Relaxed point defects in ScTc2 (Fd-3m)

Each is one defect in a periodic cell, named by the atoms that it adds and removes. Nearby atoms may have rearranged, and its site needn't be the most stable one. Unless it was free, the lattice is the bulk crystal's, which may come from another functional.

One Sc vacancy (Sc15Tc32), relaxed in r2SCAN:
47
Lattice="-7.385 7.385 0 0 -7.385 -7.385 -7.385 0 7.385" pbc="T T T"
Tc -7.388 -1.834 -5.536
Tc -9.219 -0.003 -5.536
Sc -0.876 -4.662 -4.662
Sc -4.662 -0.876 -4.662
Tc -3.689 -3.689 -3.689
Tc -1.849 -1.849 -3.689
Tc -7.388 -0.003 -3.705
Sc -6.455 -2.769 -2.769
Sc -10.154 0.93 -2.769
Tc -7.388 -5.536 -1.834
Tc -1.849 -3.689 -1.849
Tc -3.689 -1.849 -1.849
Tc -12.921 -0.003 -1.834
Tc -5.54 0.002 -1.845
Tc -7.383 1.845 -1.845
Sc -4.662 -4.662 -0.876
Sc -8.304 -0.919 -0.919
Sc -0.876 -0.876 -0.876
Sc -4.619 2.766 -0.919
Tc -9.219 -5.536 -0.003
Tc -7.388 -3.705 -0.003
Tc -12.921 -1.834 -0.003
Tc -5.54 -1.845 0.002
Tc -11.09 -0.003 -0.003
Tc -3.694 0.002 0.002
Tc -9.23 1.845 0.002
Tc -7.383 3.691 0.002
Sc -10.154 -2.769 0.93
Sc -6.462 0.923 0.923
Sc -10.154 4.616 0.916
Tc -7.383 -1.845 1.845
Tc -9.23 0.002 1.845
Tc -11.09 1.849 1.849
Tc -3.694 1.845 1.845
Tc -12.921 3.68 1.849
Tc -5.54 3.691 1.845
Sc -4.619 -0.919 2.766
Sc -8.304 2.766 2.766
Tc -7.383 0.002 3.691
Tc -12.921 1.849 3.68
Tc -5.54 1.845 3.691
Tc -11.069 3.701 3.701
Tc -9.239 5.531 3.701
Sc -10.154 0.916 4.616
Sc -13.854 4.616 4.616
Tc -9.239 3.701 5.531
Tc -11.069 5.531 5.531

One Tc vacancy (Sc16Tc31), relaxed in r2SCAN:
47
Lattice="-7.385 7.385 0 0 -7.385 -7.385 -7.385 0 7.385" pbc="T T T"
Tc -7.406 -1.838 -5.517
Tc -9.223 -0.021 -5.517
Sc -0.922 -4.606 -4.606
Sc -4.606 -0.922 -4.606
Tc -3.692 -3.692 -3.692
Tc -7.385 0 -3.692
Sc -6.463 -2.779 -2.779
Sc -10.164 0.922 -2.779
Tc -5.547 0.021 -1.868
Tc -7.364 1.838 -1.868
Tc -7.406 -5.517 -1.838
Tc -3.697 -1.838 -1.838
Tc -12.902 -0.021 -1.838
Tc -9.223 3.688 -1.838
Sc -8.343 -0.958 -0.958
Sc -4.606 -4.606 -0.922
Sc -0.911 -0.911 -0.911
Sc -4.621 2.764 -0.908
Tc -9.223 -5.517 -0.021
Tc -7.385 -3.692 0
Tc -5.547 -1.868 0.021
Tc -12.902 -1.838 -0.021
Tc -11.077 0 0
Tc -3.692 0 0
Tc -9.253 1.838 0.021
Tc -7.385 3.692 0
Sc -10.164 -2.779 0.922
Sc -6.474 0.911 0.911
Sc -10.149 4.621 0.908
Sc -13.812 0.958 0.958
Tc -7.364 -1.868 1.838
Tc -9.253 0.021 1.838
Tc -3.688 1.838 1.838
Tc -5.547 3.697 1.838
Tc -11.097 1.923 1.923
Tc -12.847 3.673 1.923
Sc -4.621 -0.908 2.764
Sc -8.293 2.764 2.764
Tc -9.223 -1.838 3.688
Tc -7.385 0 3.692
Tc -5.547 1.838 3.697
Tc -12.847 1.923 3.673
Tc -9.308 5.462 3.712
Sc -10.149 0.908 4.621
Sc -13.862 4.621 4.621
Tc -9.308 3.712 5.462
Tc -11.058 5.462 5.462
